Relaxed surfaces of Ta7NbW4 (Immm)

Miller indices refer to the conventional cell with roughly a = 4.6 Å, b = 6.5 Å, c = 13.8 Å. A slab's termination, or an adsorbate's site, needn't be the most stable one. Unless it was free, the lattice is the bulk crystal's, which may come from another functional.

A (001) slab (2 Nb, 14 Ta and 8 W atoms), relaxed in r2SCAN+rVV10 with the first 8 atoms held:
24
Lattice="4.5851 0 0 0 6.4742 0 0 0 26.4003" pbc="T T F"
Nb 2.293 0 12.063
Ta 0 1.611 12.063
Ta 2.293 3.237 12.063
Ta 0 4.863 12.063
W 0 3.237 14.337
W 0 0 14.361
Ta 2.293 1.615 14.406
Ta 2.293 4.86 14.406
Ta 0 1.621 7.542
Ta 0 4.853 7.542
W 2.293 0 7.555
W 2.293 3.237 7.56
Ta 2.293 1.616 9.727
Ta 2.293 4.858 9.727
W 0 0 9.757
W 0 3.237 9.776
Ta 0 1.622 16.618
W 2.293 3.237 16.648
Ta 0 4.852 16.618
W 2.293 0 16.66
Ta 2.293 1.624 18.849
Ta 2.293 4.85 18.849
Ta 0 0 18.927
Nb 0 3.237 18.965

A (123) slab (5 Nb, 35 Ta and 20 W atoms), relaxed in r2SCAN+rVV10:
60
Lattice="7.9475 0 0 -0.0082 11.2253 0 0 0 24.1179" pbc="T T F"
Nb 5.294 1.866 7.446
Ta 2.578 0.983 7.532
Ta 5.347 4.651 7.542
Ta 2.566 6.581 7.538
Ta 5.293 7.482 7.48
Ta 5.372 10.273 7.534
W 0.033 0.017 7.568
Ta 0.042 2.826 7.567
W 2.65 3.769 7.576
W -0.003 5.633 7.561
Ta 0.047 8.44 7.563
W 2.692 9.387 7.598
Ta 3.995 0.019 9.745
Ta 6.671 0.953 9.784
W 1.352 1.886 9.788
Ta 3.997 2.819 9.76
W 6.634 3.747 9.766
Ta 1.299 4.692 9.764
Nb 3.986 5.627 9.752
Ta 6.66 6.559 9.791
W 1.332 7.498 9.778
Ta 3.995 8.423 9.774
W 6.621 9.364 9.758
Ta 1.297 10.305 9.767
W 5.293 1.884 12.04
Ta 7.92 8.43 12.045
W 0.018 0.012 12.065
Ta 2.661 0.942 12.064
Ta 7.92 2.815 12.051
Ta 2.665 3.753 12.059
Ta 5.359 4.692 12.067
W 0.037 5.623 12.078
Ta 2.67 6.564 12.054
W 5.313 7.494 12.053
Nb 2.661 9.366 12.059
Ta 5.35 10.302 12.072
W 3.999 0.009 14.34
Ta 6.618 0.947 14.327
W 3.979 5.62 14.33
Ta 6.608 6.554 14.334
Ta 1.328 10.309 14.343
Nb 1.344 1.88 14.366
Ta 4.032 2.815 14.354
W 6.644 3.76 14.352
Ta 1.334 4.688 14.358
Ta 1.336 7.487 14.373
Ta 4.026 8.428 14.35
W 6.649 9.368 14.36
W 2.68 3.738 16.542
W 2.631 9.345 16.52
Ta 0.037 0.024 16.638
Ta 2.765 0.925 16.58
W 5.333 1.873 16.557
Ta 7.931 2.856 16.576
Ta 5.289 4.681 16.551
Ta 2.753 6.524 16.586
W 5.297 7.489 16.55
Ta 7.898 8.459 16.584
Ta 5.276 10.292 16.555
Nb 0.037 5.641 16.672

A (101) slab (6 Nb, 42 Ta and 24 W atoms), relaxed in r2SCAN+rVV10:
72
Lattice="6.4742 0 0 0 14.5168 0 0 0 27.9511" pbc="T T F"
Nb 3.237 14.507 7.611
Ta 0 14.507 7.662
Ta 1.623 2.179 8.266
Ta 4.851 2.179 8.266
Ta 1.617 9.489 8.385
Ta 4.858 9.489 8.385
W 0 4.264 8.933
W 3.237 4.274 8.952
W 3.237 11.535 8.952
W 0 11.58 8.952
Ta 1.613 6.432 9.518
Ta 4.861 6.432 9.518
Ta 1.633 13.76 9.646
Ta 4.841 13.76 9.646
W 0 8.686 10.308
W 3.237 8.669 10.315
W 0 1.418 10.368
W 3.237 1.432 10.369
Ta 1.614 3.579 11.078
Ta 4.86 3.579 11.078
Ta 1.622 10.812 11.109
Ta 4.852 10.812 11.109
Nb 0 5.794 11.737
Ta 3.237 5.795 11.737
Ta 0 13.033 11.828
Nb 3.237 13.033 11.832
Ta 1.615 8.005 12.528
Ta 4.859 8.005 12.528
Ta 1.622 0.749 12.562
Ta 4.852 0.749 12.562
W 0 2.9 13.252
W 3.237 2.922 13.261
W 3.237 10.143 13.277
W 0 10.162 13.28
Ta 1.611 5.105 13.949
Ta 4.863 5.105 13.949
Ta 1.626 12.326 14.002
Ta 4.848 12.326 14.002
W 3.237 0.014 14.699
W 0 7.287 14.674
W 3.237 7.269 14.672
W 0 14.508 14.69
Ta 1.615 2.165 15.389
Ta 4.86 2.165 15.389
Ta 1.622 9.426 15.423
Ta 4.852 9.426 15.423
Nb 0 4.398 16.119
Ta 3.237 4.398 16.123
Ta 0 11.636 16.214
Nb 3.237 11.637 16.214
Ta 1.615 6.619 16.842
Ta 4.859 6.619 16.842
Ta 1.623 13.852 16.873
Ta 4.851 13.852 16.873
W 0 1.481 17.582
W 3.237 1.496 17.583
W 3.237 8.745 17.643
W 0 8.762 17.636
Ta 1.604 3.67 18.305
Ta 4.87 3.67 18.305
Ta 1.624 10.999 18.433
Ta 4.85 10.999 18.433
W 0 5.896 18.999
W 3.237 5.851 18.999
W 0 13.157 18.999
W 3.237 13.166 19.018
Ta 1.62 7.942 19.566
Ta 4.854 7.942 19.566
Ta 1.614 0.735 19.685
Ta 4.86 0.735 19.685
Nb 0 2.924 20.34
Ta 3.237 2.923 20.29
